Relaxed point defects in GaN (P63mc)

Each is one defect in a periodic cell, named by the atoms that it adds and removes. Nearby atoms may have rearranged, and its site needn't be the most stable one. Unless it was free, the lattice is the bulk crystal's, which may come from another functional.

One N vacancy (Ga36N35, charge +3), loosely relaxed in r2SCAN:
71
Lattice="9.5494 0 0 4.7747 8.27 0 0 0 10.3668" pbc="T T T"
Ga 4.776 4.594 0
N 3.179 1.849 1.938
N 6.366 1.851 1.938
N 7.943 4.582 1.937
N 11.152 4.581 1.938
N 6.35 7.341 1.936
N 12.748 7.339 1.937
N 4.772 4.589 1.957
N 9.549 7.348 1.952
Ga 4.774 0.91 2.599
Ga 3.196 3.681 2.618
Ga 6.348 3.682 2.618
Ga 4.773 6.409 2.617
Ga 7.965 6.435 2.6
Ga 11.134 6.433 2.599
Ga 1.895 0.739 2.722
Ga 7.652 0.74 2.722
Ga 9.547 4.025 2.722
N 4.778 0.919 4.538
N 3.188 3.678 4.55
N 6.366 3.679 4.55
N 4.778 6.429 4.549
N 7.961 6.434 4.538
N 11.145 6.434 4.538
N 1.597 0.917 4.564
N 7.958 0.918 4.562
N 9.551 3.68 4.562
Ga 9.552 1.84 5.189
Ga 3.214 1.862 5.212
Ga 6.341 1.863 5.21
Ga 4.777 4.595 5.202
Ga 7.925 4.609 5.211
Ga 11.178 4.609 5.211
Ga 6.362 7.315 5.212
Ga 12.743 7.316 5.212
Ga 9.553 7.353 5.198
N 3.19 1.838 7.143
N 6.356 1.839 7.142
N 9.548 1.834 7.147
N 4.772 4.589 7.142
N 7.947 4.598 7.142
N 11.147 4.597 7.142
N 6.365 7.337 7.143
N 9.548 7.347 7.14
N 12.732 7.337 7.143
Ga 1.62 0.897 7.724
Ga 7.927 0.899 7.723
Ga 9.547 3.708 7.723
Ga 4.774 0.908 7.781
Ga 3.189 3.677 7.782
Ga 6.356 3.678 7.781
Ga 4.773 6.417 7.782
Ga 7.963 6.433 7.781
Ga 11.134 6.433 7.781
N 1.611 0.907 9.724
N 4.778 0.918 9.735
N 7.947 0.91 9.724
N 3.186 3.676 9.734
N 6.368 3.677 9.733
N 9.551 3.698 9.722
N 4.778 6.43 9.733
N 7.963 6.434 9.735
N 11.143 6.434 9.735
Ga 9.554 1.84 9.921
Ga 3.197 1.849 10.34
Ga 6.358 1.849 10.34
Ga 7.945 4.601 10.34
Ga 11.158 4.6 10.34
Ga 6.365 7.334 10.339
Ga 12.74 7.336 10.339
Ga 9.553 7.352 10.358

One N vacancy (Ga36N35, charge -3), relaxed in r2SCAN:
71
Lattice="9.5494 0 0 4.7747 8.27 0 0 0 10.3668" pbc="T T T"
Ga 3.169 1.823 0.026
Ga 6.42 1.838 0.033
Ga 4.776 4.593 0.019
Ga 11.124 4.596 0.018
Ga 6.378 7.369 0.003
Ga 9.559 7.358 0.007
Ga 12.759 7.4 0.033
Ga 9.663 1.919 0.197
N 7.888 4.65 1.921
N 6.381 7.244 1.929
N 3.106 1.788 1.975
N 6.39 1.806 1.97
N 4.731 4.555 1.965
N 11.08 4.572 1.968
N 9.548 7.35 1.956
N 12.711 7.353 1.967
Ga 1.257 0.85 2.497
Ga 9.376 3.434 2.452
Ga 4.763 0.922 2.582
Ga 3.115 3.634 2.575
Ga 6.37 3.65 2.57
Ga 4.755 6.424 2.57
Ga 7.96 6.426 2.582
Ga 11.137 6.418 2.582
Ga 8.262 1.034 2.689
N 4.779 0.92 4.546
N 3.185 3.678 4.538
N 6.364 3.674 4.541
N 4.77 6.423 4.543
N 7.968 6.437 4.543
N 11.142 6.437 4.546
N 1.611 0.916 4.562
N 9.558 3.691 4.553
N 7.925 0.899 4.676
Ga 9.553 1.843 5.15
Ga 3.179 1.833 5.16
Ga 6.363 1.838 5.199
Ga 4.775 4.592 5.174
Ga 7.973 4.589 5.152
Ga 11.132 4.594 5.158
Ga 12.731 7.347 5.204
Ga 6.366 7.361 5.157
Ga 9.556 7.355 5.183
N 3.21 1.85 7.122
N 9.567 1.848 7.121
N 4.776 4.594 7.135
N 7.943 4.603 7.108
N 11.169 4.612 7.119
N 6.365 7.335 7.112
N 9.561 7.358 7.141
N 6.367 1.844 7.162
N 12.741 7.348 7.166
Ga 1.606 0.918 7.746
Ga 9.557 3.694 7.732
Ga 4.78 0.928 7.803
Ga 7.989 0.938 7.798
Ga 3.184 3.675 7.783
Ga 6.37 3.681 7.782
Ga 4.781 6.43 7.787
Ga 7.959 6.435 7.768
Ga 11.152 6.432 7.802
N 1.659 0.893 9.646
N 9.559 3.763 9.625
N 4.802 0.932 9.749
N 8.013 0.954 9.742
N 3.185 3.676 9.733
N 6.368 3.683 9.726
N 4.781 6.43 9.731
N 7.973 6.448 9.708
N 11.167 6.456 9.746
Ga 7.977 4.603 10.359

One N vacancy (Ga36N35, charge +1), loosely relaxed in r2SCAN:
71
Lattice="9.5494 0 0 4.7747 8.27 0 0 0 10.3668" pbc="T T T"
N 3.176 1.844 1.949
N 6.374 1.844 1.946
N 4.775 4.592 1.947
N 7.956 4.585 1.948
N 11.146 4.582 1.947
N 9.55 7.348 1.949
N 12.744 7.351 1.95
N 6.359 7.351 1.951
Ga 1.618 0.902 2.598
Ga 4.777 0.905 2.601
Ga 7.941 0.907 2.595
Ga 3.193 3.679 2.602
Ga 6.36 3.68 2.6
Ga 9.549 3.706 2.598
Ga 4.777 6.42 2.6
Ga 7.966 6.434 2.601
Ga 11.132 6.436 2.602
N 1.583 0.924 4.532
N 4.776 0.918 4.545
N 7.969 0.924 4.534
N 3.186 3.677 4.546
N 6.367 3.677 4.546
N 9.551 3.664 4.533
N 4.778 6.43 4.545
N 7.959 6.433 4.545
N 11.144 6.432 4.546
Ga 3.188 1.843 5.185
Ga 6.365 1.843 5.184
Ga 9.551 1.838 5.198
Ga 4.777 4.595 5.189
Ga 7.954 4.596 5.186
Ga 11.148 4.595 5.187
Ga 6.365 7.346 5.185
Ga 12.738 7.346 5.184
Ga 9.551 7.351 5.189
N 3.175 1.831 7.138
N 6.367 1.832 7.137
N 9.547 1.834 7.142
N 4.772 4.59 7.136
N 7.96 4.588 7.139
N 11.133 4.588 7.14
N 9.547 7.347 7.137
N 6.364 7.352 7.137
N 12.731 7.352 7.136
Ga 1.587 0.915 7.777
Ga 4.772 0.913 7.769
Ga 7.956 0.915 7.775
Ga 3.182 3.673 7.769
Ga 6.363 3.672 7.77
Ga 9.546 3.669 7.779
Ga 4.772 6.427 7.77
Ga 7.957 6.429 7.77
Ga 11.137 6.43 7.77
N 4.777 0.919 9.726
N 7.961 0.919 9.748
N 3.187 3.676 9.723
N 6.369 3.677 9.724
N 4.778 6.433 9.724
N 7.962 6.433 9.727
N 11.143 6.433 9.727
N 1.592 0.92 9.752
N 9.552 3.674 9.756
Ga 9.55 1.836 10.334
Ga 3.194 1.845 10.358
Ga 6.36 1.845 10.357
Ga 4.778 4.596 10.359
Ga 7.949 4.6 10.362
Ga 11.155 4.599 10.359
Ga 6.369 7.34 10.363
Ga 12.736 7.34 10.36
Ga 9.552 7.352 10.362

One N vacancy (Ga36N35, charge -1), loosely relaxed in r2SCAN:
71
Lattice="9.5494 0 0 4.7747 8.27 0 0 0 10.3668" pbc="T T T"
Ga 6.412 1.837 0.005
Ga 4.777 4.596 0.001
Ga 7.987 4.558 0.017
Ga 11.136 4.555 0.04
Ga 9.571 7.341 0.002
Ga 12.761 7.37 0.039
Ga 9.739 1.691 0.116
N 3.196 1.846 1.925
N 6.307 1.876 1.943
N 6.377 7.308 1.922
N 11.04 4.537 1.994
N 4.708 4.626 1.951
N 7.89 4.631 1.953
N 9.55 7.352 1.952
N 12.735 7.469 1.994
Ga 1.48 0.957 2.329
Ga 4.763 0.913 2.588
Ga 3.129 3.674 2.585
Ga 6.312 3.711 2.588
Ga 7.959 6.438 2.593
Ga 11.137 6.436 2.601
Ga 4.754 6.471 2.581
Ga 8.001 1.175 2.663
Ga 9.348 3.529 2.682
N 1.536 0.951 4.405
N 4.764 0.924 4.541
N 3.168 3.696 4.539
N 4.756 6.439 4.537
N 7.955 6.446 4.547
N 7.931 0.924 4.619
N 6.35 3.691 4.553
N 9.536 3.717 4.638
N 11.139 6.44 4.555
Ga 3.146 1.842 5.107
Ga 6.349 7.385 5.11
Ga 6.346 1.853 5.204
Ga 9.535 1.857 5.186
Ga 4.76 4.606 5.182
Ga 7.939 4.615 5.214
Ga 11.13 4.611 5.205
Ga 9.549 7.357 5.186
Ga 12.723 7.361 5.195
N 3.202 1.836 7.07
N 9.573 1.816 7.137
N 4.775 4.59 7.136
N 6.375 7.328 7.072
N 9.564 7.34 7.14
N 6.381 1.836 7.158
N 7.965 4.574 7.168
N 11.139 4.589 7.169
N 12.733 7.346 7.158
Ga 1.63 0.891 7.712
Ga 4.782 0.914 7.759
Ga 7.986 0.918 7.805
Ga 9.56 3.635 7.818
Ga 3.184 3.661 7.767
Ga 6.363 3.674 7.792
Ga 4.784 6.433 7.765
Ga 7.965 6.423 7.762
Ga 11.152 6.423 7.811
N 1.74 0.834 9.607
N 4.837 0.903 9.709
N 3.195 3.665 9.721
N 6.372 3.676 9.736
N 4.792 6.431 9.719
N 8.007 6.389 9.711
N 8.027 0.929 9.765
N 9.575 3.585 9.786
N 11.172 6.411 9.768
Ga 3.24 1.82 10.337
Ga 6.415 7.311 10.343

One N vacancy (Ga36N35, charge +2, atomic moments summing to 0.5 μB), loosely relaxed in r2SCAN:
71
Lattice="9.5494 0 0 4.7747 8.27 0 0 0 10.3668" pbc="T T T"
N 3.181 1.846 1.944
N 6.367 1.847 1.944
N 4.773 4.591 1.95
N 7.947 4.585 1.944
N 11.15 4.585 1.944
N 6.355 7.343 1.944
N 12.744 7.343 1.945
N 9.549 7.348 1.952
Ga 4.776 0.905 2.605
Ga 3.195 3.68 2.609
Ga 6.352 3.681 2.608
Ga 4.775 6.414 2.608
Ga 7.968 6.437 2.605
Ga 11.131 6.437 2.605
Ga 1.741 0.83 2.657
Ga 7.814 0.835 2.654
Ga 9.549 3.849 2.657
N 4.778 0.919 4.544
N 3.187 3.677 4.547
N 6.367 3.677 4.548
N 4.778 6.431 4.547
N 7.961 6.433 4.544
N 11.144 6.433 4.544
N 1.591 0.92 4.553
N 7.964 0.921 4.553
N 9.552 3.673 4.552
Ga 9.552 1.839 5.194
Ga 3.201 1.852 5.197
Ga 6.354 1.852 5.197
Ga 4.777 4.595 5.194
Ga 7.94 4.602 5.198
Ga 11.163 4.602 5.198
Ga 6.365 7.331 5.198
Ga 12.739 7.332 5.197
Ga 9.552 7.352 5.195
N 3.182 1.834 7.14
N 6.362 1.835 7.14
N 9.548 1.834 7.144
N 4.772 4.59 7.138
N 7.954 4.593 7.14
N 11.14 4.592 7.14
N 6.364 7.345 7.141
N 9.547 7.347 7.14
N 12.731 7.345 7.14
Ga 1.602 0.907 7.747
Ga 7.943 0.908 7.746
Ga 9.547 3.687 7.747
Ga 4.773 0.911 7.775
Ga 3.185 3.674 7.774
Ga 6.359 3.675 7.775
Ga 4.773 6.422 7.775
Ga 7.959 6.431 7.775
Ga 11.136 6.432 7.775
N 1.604 0.911 9.737
N 4.778 0.918 9.731
N 7.95 0.913 9.735
N 3.185 3.675 9.728
N 6.369 3.676 9.728
N 9.55 3.689 9.737
N 4.778 6.432 9.728
N 7.962 6.433 9.731
N 11.142 6.433 9.731
Ga 9.551 1.838 10.112
Ga 3.199 1.847 10.351
Ga 6.356 1.848 10.352
Ga 4.777 4.595 10.361
Ga 7.945 4.602 10.353
Ga 11.158 4.602 10.352
Ga 6.367 7.334 10.354
Ga 12.737 7.335 10.353
Ga 9.552 7.352 10.362

One N vacancy (Ga36N35, charge -2, atomic moments summing to 0.6 μB), loosely relaxed in r2SCAN:
71
Lattice="9.5494 0 0 4.7747 8.27 0 0 0 10.3668" pbc="T T T"
Ga 3.155 1.84 0.031
Ga 6.407 1.846 0.033
Ga 4.777 4.593 0.008
Ga 6.36 7.385 0.012
Ga 9.554 7.366 0.007
Ga 12.757 7.396 0.02
Ga 9.582 2.01 0.148
N 7.915 4.632 1.921
N 11.122 4.59 1.946
N 6.37 7.256 1.943
N 3.085 1.781 1.985
N 6.443 1.787 1.983
N 4.756 4.526 1.957
N 9.55 7.349 1.955
N 12.727 7.311 1.957
Ga 9.475 3.504 2.381
Ga 1.314 0.826 2.608
Ga 4.77 0.914 2.593
Ga 3.137 3.631 2.583
Ga 6.389 3.639 2.579
Ga 4.768 6.383 2.581
Ga 7.963 6.425 2.589
Ga 11.134 6.421 2.589
Ga 8.234 0.901 2.672
N 9.556 3.646 4.469
N 3.189 3.665 4.54
N 6.364 3.664 4.541
N 4.775 6.414 4.549
N 7.969 6.429 4.546
N 11.14 6.428 4.545
N 1.614 0.899 4.595
N 4.778 0.917 4.551
N 7.938 0.893 4.641
Ga 7.977 4.574 5.13
Ga 11.129 4.576 5.135
Ga 3.183 1.827 5.182
Ga 6.368 1.829 5.194
Ga 9.554 1.827 5.17
Ga 4.777 4.583 5.179
Ga 6.37 7.34 5.187
Ga 12.733 7.334 5.206
Ga 9.554 7.351 5.185
N 3.195 1.842 7.144
N 9.555 1.859 7.128
N 4.775 4.592 7.136
N 7.944 4.607 7.09
N 11.16 4.611 7.096
N 6.358 7.35 7.141
N 9.555 7.363 7.141
N 6.366 1.839 7.157
N 12.743 7.357 7.163
Ga 9.552 3.708 7.721
Ga 1.585 0.932 7.782
Ga 4.777 0.929 7.806
Ga 7.981 0.941 7.801
Ga 3.179 3.677 7.775
Ga 6.372 3.679 7.773
Ga 4.778 6.427 7.791
Ga 7.956 6.438 7.763
Ga 11.147 6.437 7.778
N 9.555 3.809 9.615
N 1.58 0.947 9.721
N 3.182 3.685 9.728
N 6.372 3.687 9.723
N 4.778 6.433 9.736
N 7.956 6.478 9.708
N 11.163 6.478 9.726
N 4.784 0.945 9.76
N 8.008 0.966 9.754
Ga 7.961 4.636 10.348
Ga 11.141 4.63 10.362

One Ga vacancy (Ga35N36, charge -3), loosely relaxed in r2SCAN:
71
Lattice="9.5494 0 0 4.7747 8.27 0 0 0 10.3668" pbc="T T T"
N 9.549 7.348 1.949
N 3.187 1.836 1.957
N 6.36 1.836 1.957
N 4.775 4.593 1.957
N 7.955 4.595 1.958
N 11.144 4.595 1.958
N 6.367 7.345 1.958
N 12.73 7.344 1.957
N 9.547 1.833 2.117
Ga 1.554 0.939 2.556
Ga 4.774 0.921 2.571
Ga 7.992 0.937 2.555
Ga 9.55 3.629 2.555
Ga 3.175 3.669 2.575
Ga 6.375 3.668 2.576
Ga 4.774 6.441 2.576
Ga 7.953 6.427 2.572
Ga 11.144 6.427 2.572
N 4.778 0.917 4.536
N 3.189 3.678 4.537
N 6.368 3.677 4.538
N 4.778 6.432 4.538
N 7.963 6.434 4.536
N 11.142 6.435 4.536
N 1.616 0.909 4.554
N 7.942 0.908 4.554
N 9.554 3.7 4.554
Ga 3.185 1.834 5.188
Ga 6.372 1.834 5.187
Ga 9.553 1.839 5.152
Ga 4.778 4.596 5.183
Ga 7.967 4.596 5.188
Ga 11.14 4.597 5.188
Ga 6.373 7.357 5.188
Ga 9.552 7.352 5.188
Ga 12.732 7.357 5.188
N 3.19 1.844 7.124
N 6.357 1.842 7.124
N 9.548 1.834 7.102
N 4.775 4.593 7.132
N 7.948 4.595 7.125
N 11.151 4.594 7.125
N 6.363 7.339 7.125
N 9.549 7.349 7.141
N 12.734 7.339 7.125
Ga 1.574 0.928 7.836
Ga 4.773 0.925 7.806
Ga 7.972 0.926 7.834
Ga 3.178 3.671 7.786
Ga 6.371 3.67 7.786
Ga 9.549 3.652 7.837
Ga 4.774 6.436 7.786
Ga 7.949 6.426 7.808
Ga 11.147 6.425 7.807
N 1.699 0.864 9.686
N 4.777 0.934 9.745
N 7.863 0.864 9.687
N 3.197 3.683 9.731
N 6.363 3.681 9.731
N 9.556 3.796 9.686
N 4.778 6.427 9.731
N 7.95 6.427 9.745
N 11.157 6.426 9.745
Ga 6.421 1.821 10.35
Ga 9.552 7.352 10.343
Ga 3.136 1.824 10.35
Ga 4.78 4.598 10.361
Ga 8.003 4.559 10.351
Ga 11.105 4.56 10.351
Ga 6.359 7.409 10.351
Ga 12.746 7.408 10.351

One Ga vacancy (Ga35N36, charge -2, atomic moments summing to 0.7 μB), loosely relaxed in r2SCAN:
71
Lattice="9.5494 0 0 4.7747 8.27 0 0 0 10.3668" pbc="T T T"
Ga 6.394 1.862 0.016
Ga 4.779 4.597 0.002
Ga 12.763 7.36 0.016
N 3.186 1.836 1.956
N 6.363 1.836 1.965
N 4.775 4.593 1.958
N 7.955 4.596 1.958
N 11.143 4.595 1.956
N 6.368 7.345 1.959
N 9.55 7.35 1.953
N 12.731 7.346 1.965
N 9.541 1.829 2.08
Ga 1.548 0.94 2.557
Ga 4.77 0.919 2.582
Ga 7.995 0.938 2.576
Ga 9.548 3.624 2.553
Ga 3.175 3.67 2.582
Ga 6.376 3.674 2.587
Ga 4.779 6.438 2.588
Ga 7.954 6.428 2.579
Ga 11.141 6.424 2.581
N 4.779 0.919 4.542
N 3.19 3.679 4.539
N 6.367 3.677 4.543
N 9.554 3.698 4.549
N 4.777 6.432 4.544
N 7.964 6.435 4.539
N 11.143 6.435 4.541
N 1.613 0.91 4.551
N 7.942 0.91 4.565
Ga 9.556 1.842 5.143
Ga 3.184 1.837 5.182
Ga 6.369 1.837 5.187
Ga 4.777 4.596 5.185
Ga 7.968 4.597 5.183
Ga 11.139 4.595 5.182
Ga 6.374 7.357 5.184
Ga 9.552 7.352 5.187
Ga 12.732 7.354 5.188
N 3.191 1.844 7.124
N 6.358 1.842 7.134
N 9.555 1.84 7.105
N 4.774 4.592 7.136
N 7.949 4.596 7.124
N 11.152 4.595 7.123
N 6.365 7.34 7.125
N 9.549 7.349 7.143
N 12.733 7.339 7.134
Ga 1.583 0.924 7.806
Ga 4.768 0.922 7.794
Ga 7.979 0.93 7.767
Ga 3.178 3.672 7.783
Ga 6.372 3.678 7.781
Ga 9.55 3.665 7.814
Ga 4.78 6.433 7.781
Ga 7.951 6.425 7.801
Ga 11.142 6.422 7.795
N 7.815 0.835 9.661
N 1.71 0.853 9.672
N 4.789 0.929 9.741
N 3.196 3.683 9.731
N 6.368 3.688 9.731
N 9.552 3.801 9.676
N 4.786 6.427 9.731
N 7.954 6.43 9.742
N 11.158 6.438 9.742
Ga 3.137 1.837 10.364
Ga 8 4.572 10.361
Ga 11.112 4.554 10.362
Ga 9.547 7.347 10.358
Ga 6.368 7.392 10.364

One interstitial N atom (Ga36N37, charge +1, atomic moments summing to 1.5 μB), loosely relaxed in r2SCAN:
73
Lattice="9.5494 0 0 4.7747 8.27 0 0 0 10.3668" pbc="T T T"
N 9.998 1.581 1.534
N 3.244 1.819 1.919
N 6.328 1.832 1.933
N 4.765 4.583 1.946
N 7.93 4.615 1.929
N 11.139 4.565 1.945
N 6.396 7.281 1.919
N 9.57 7.326 1.945
N 12.745 7.345 1.946
N 9.115 2.073 2.336
Ga 1.832 0.764 2.619
Ga 4.788 0.894 2.581
Ga 3.19 3.649 2.584
Ga 6.357 3.667 2.582
Ga 4.786 6.413 2.584
Ga 7.977 6.418 2.582
Ga 11.162 6.407 2.581
Ga 7.715 0.8 2.724
Ga 9.516 3.926 2.718
N 1.6 0.904 4.516
N 4.781 0.9 4.528
N 3.192 3.665 4.529
N 6.376 3.663 4.532
N 4.782 6.418 4.529
N 7.972 6.424 4.528
N 11.155 6.417 4.531
N 7.926 0.881 4.62
N 9.558 3.713 4.615
Ga 9.546 1.833 5.143
Ga 3.204 1.837 5.167
Ga 6.342 1.842 5.209
Ga 4.784 4.581 5.178
Ga 7.935 4.603 5.21
Ga 11.179 4.598 5.208
Ga 6.372 7.32 5.167
Ga 9.565 7.337 5.182
Ga 12.743 7.305 5.209
N 3.215 1.824 7.099
N 6.367 1.829 7.14
N 9.57 1.812 7.111
N 4.786 4.572 7.129
N 7.955 4.578 7.139
N 11.169 4.582 7.141
N 6.382 7.304 7.098
N 9.57 7.326 7.129
N 12.748 7.312 7.141
Ga 1.643 0.871 7.675
Ga 7.953 0.888 7.715
Ga 9.563 3.675 7.714
Ga 4.789 0.893 7.768
Ga 3.202 3.651 7.771
Ga 6.37 3.66 7.784
Ga 4.792 6.404 7.771
Ga 7.977 6.413 7.767
Ga 11.156 6.412 7.79
N 1.695 0.85 9.602
N 4.817 0.891 9.714
N 7.978 0.897 9.681
N 3.202 3.651 9.723
N 6.382 3.66 9.732
N 9.572 3.666 9.677
N 4.799 6.415 9.723
N 7.996 6.401 9.712
N 11.171 6.41 9.739
Ga 9.634 1.788 10.004
Ga 3.224 1.809 10.326
Ga 6.398 1.821 10.344
Ga 7.98 4.569 10.341
Ga 11.158 4.566 10.349
Ga 6.403 7.319 10.325
Ga 12.762 7.344 10.349
Ga 4.788 4.578 10.365
Ga 9.575 7.329 10.354

One interstitial N atom (Ga36N37, charge +3), loosely relaxed in r2SCAN:
73
Lattice="9.5494 0 0 4.7747 8.27 0 0 0 10.3668" pbc="T T T"
Ga 4.777 4.592 0.006
N 9.89 1.662 1.622
N 3.183 1.84 1.935
N 6.339 1.842 1.948
N 7.927 4.616 1.939
N 6.353 7.328 1.93
N 4.762 4.591 1.959
N 11.14 4.597 1.952
N 9.547 7.349 1.955
N 12.735 7.351 1.955
N 9.09 2.119 2.309
Ga 4.76 0.913 2.593
Ga 3.186 3.68 2.616
Ga 6.335 3.684 2.615
Ga 4.761 6.41 2.618
Ga 7.957 6.449 2.596
Ga 11.149 6.432 2.589
Ga 1.927 0.713 2.734
Ga 7.575 0.713 2.782
Ga 9.534 4.126 2.774
N 4.779 0.922 4.534
N 3.188 3.676 4.549
N 7.963 6.434 4.533
N 11.147 6.433 4.535
N 1.599 0.912 4.563
N 7.941 0.903 4.606
N 6.369 3.675 4.55
N 9.554 3.705 4.596
N 4.778 6.427 4.551
Ga 9.555 1.837 5.2
Ga 3.214 1.861 5.21
Ga 6.332 1.867 5.228
Ga 4.778 4.592 5.202
Ga 7.915 4.614 5.224
Ga 11.192 4.617 5.223
Ga 6.363 7.313 5.21
Ga 12.744 7.302 5.227
Ga 9.557 7.352 5.198
N 3.206 1.841 7.131
N 6.358 1.841 7.149
N 4.778 4.586 7.146
N 7.946 4.597 7.145
N 11.158 4.601 7.145
N 6.371 7.32 7.13
N 9.555 7.347 7.137
N 12.736 7.328 7.149
N 9.556 1.833 7.151
Ga 1.647 0.881 7.686
Ga 7.924 0.889 7.715
Ga 9.555 3.72 7.71
Ga 4.779 0.904 7.782
Ga 3.194 3.673 7.788
Ga 6.359 3.676 7.795
Ga 4.778 6.414 7.787
Ga 7.972 6.433 7.777
Ga 11.137 6.433 7.792
N 1.648 0.887 9.644
N 4.792 0.915 9.731
N 7.963 0.91 9.705
N 3.187 3.673 9.741
N 6.374 3.673 9.746
N 9.561 3.693 9.699
N 4.781 6.429 9.74
N 7.974 6.43 9.726
N 11.15 6.435 9.74
Ga 9.591 1.825 9.828
Ga 3.206 1.839 10.325
Ga 6.37 1.841 10.343
Ga 7.956 4.599 10.33
Ga 11.158 4.601 10.347
Ga 6.377 7.333 10.318
Ga 12.743 7.343 10.349
Ga 9.558 7.351 10.356

One interstitial N atom (Ga36N37, charge -1), loosely relaxed in r2SCAN:
73
Lattice="9.5494 0 0 4.7747 8.27 0 0 0 10.3668" pbc="T T T"
Ga 4.793 4.6 0.022
Ga 7.997 4.555 0.014
Ga 9.55 7.349 0.007
Ga 6.365 7.375 0.002
N 9.008 1.706 1.575
N 3.226 1.844 1.928
N 6.242 1.832 1.934
N 11.176 4.629 1.924
N 12.693 7.269 1.931
N 4.799 4.603 1.967
N 7.985 4.589 1.973
N 9.533 7.338 1.963
N 6.367 7.368 1.959
Ga 7.758 0.814 2.554
Ga 4.741 0.905 2.6
Ga 6.388 3.649 2.582
Ga 3.187 3.672 2.578
Ga 4.769 6.448 2.587
Ga 7.942 6.42 2.596
Ga 11.127 6.417 2.591
Ga 1.772 0.872 2.712
N 9.898 2.02 2.678
Ga 9.615 3.839 2.718
N 7.913 0.896 4.499
N 3.194 3.681 4.541
N 6.379 3.681 4.54
N 4.789 6.442 4.542
N 7.958 6.438 4.549
N 11.148 6.446 4.542
N 4.785 0.917 4.55
N 1.714 0.868 4.664
N 9.561 3.811 4.672
Ga 9.58 1.857 4.899
Ga 6.371 1.843 5.169
Ga 3.231 1.855 5.233
Ga 4.787 4.6 5.176
Ga 7.942 4.624 5.225
Ga 11.181 4.631 5.227
Ga 6.384 7.332 5.23
Ga 9.551 7.351 5.187
Ga 12.74 7.356 5.167
N 9.544 1.833 7.024
N 6.349 1.848 7.109
N 4.781 4.594 7.136
N 9.545 7.344 7.139
N 12.735 7.33 7.108
N 3.204 1.855 7.167
N 7.94 4.605 7.163
N 11.173 4.604 7.161
N 6.369 7.33 7.168
Ga 1.577 0.931 7.71
Ga 7.958 0.919 7.676
Ga 9.556 3.66 7.701
Ga 4.782 0.913 7.783
Ga 3.199 3.682 7.804
Ga 6.366 3.671 7.791
Ga 4.772 6.429 7.786
Ga 7.959 6.427 7.816
Ga 11.144 6.439 7.783
N 7.892 0.879 9.598
N 1.605 0.92 9.675
N 4.769 0.908 9.721
N 3.205 3.682 9.747
N 6.378 3.672 9.741
N 9.572 3.682 9.655
N 4.779 6.435 9.735
N 11.135 6.431 9.723
N 7.959 6.42 9.76
Ga 9.501 1.804 10.197
Ga 11.141 4.59 10.346
Ga 3.182 1.833 10.353
Ga 6.374 1.825 10.359
Ga 12.73 7.363 10.351

One interstitial N atom (Ga36N37, charge -3), loosely relaxed in r2SCAN:
73
Lattice="9.5494 0 0 4.7747 8.27 0 0 0 10.3668" pbc="T T T"
Ga 7.986 4.609 0.013
Ga 11.147 4.607 0.013
Ga 9.564 7.347 0.013
Ga 9.567 1.715 0.102
Ga 6.268 7.425 0.1
Ga 12.861 7.424 0.096
N 0.01 0.007 1.046
N 3.184 1.834 1.928
N 6.395 1.831 1.93
N 4.785 4.617 1.932
N 7.978 4.602 1.963
N 11.145 4.603 1.963
N 9.561 7.346 1.963
N 9.565 2.105 2.122
N 6.606 7.224 2.115
N 12.519 7.225 2.11
Ga 1.492 0.858 2.466
Ga 8.091 0.855 2.461
Ga 4.788 6.574 2.461
Ga 4.788 0.911 2.554
Ga 3.184 3.686 2.554
Ga 6.389 3.685 2.553
Ga 9.562 3.801 2.691
Ga 8.074 6.377 2.689
Ga 11.05 6.378 2.687
N 1.605 0.924 4.507
N 4.792 0.912 4.521
N 7.981 0.923 4.502
N 3.186 3.692 4.52
N 6.396 3.691 4.519
N 4.791 6.448 4.501
N 9.566 3.734 4.638
N 8.017 6.416 4.636
N 11.119 6.418 4.635
Ga 3.191 1.841 5.122
Ga 6.394 1.841 5.12
Ga 9.566 1.848 5.122
Ga 4.792 4.614 5.119
Ga 6.384 7.359 5.123
Ga 12.749 7.359 5.125
Ga 7.966 4.598 5.253
Ga 11.167 4.6 5.254
Ga 9.567 7.369 5.253
N 9.562 1.847 7.085
N 3.214 1.852 7.072
N 6.361 1.854 7.07
N 4.788 4.576 7.069
N 6.383 7.352 7.085
N 12.74 7.352 7.085
N 7.967 4.596 7.189
N 11.158 4.596 7.189
N 9.563 7.36 7.188
Ga 1.614 0.928 7.721
Ga 7.959 0.929 7.72
Ga 4.787 6.423 7.72
Ga 4.788 0.938 7.773
Ga 9.563 3.649 7.825
Ga 3.21 3.672 7.774
Ga 6.367 3.673 7.776
Ga 7.945 6.452 7.825
Ga 11.179 6.451 7.825
N 1.693 0.973 9.606
N 7.891 0.975 9.601
N 4.791 6.343 9.601
N 4.793 0.926 9.718
N 3.2 3.684 9.719
N 6.384 3.684 9.721
N 9.568 3.649 9.757
N 7.947 6.457 9.756
N 11.18 6.454 9.757
Ga 3.201 1.845 10.34
Ga 6.385 1.844 10.342
Ga 4.791 4.604 10.344
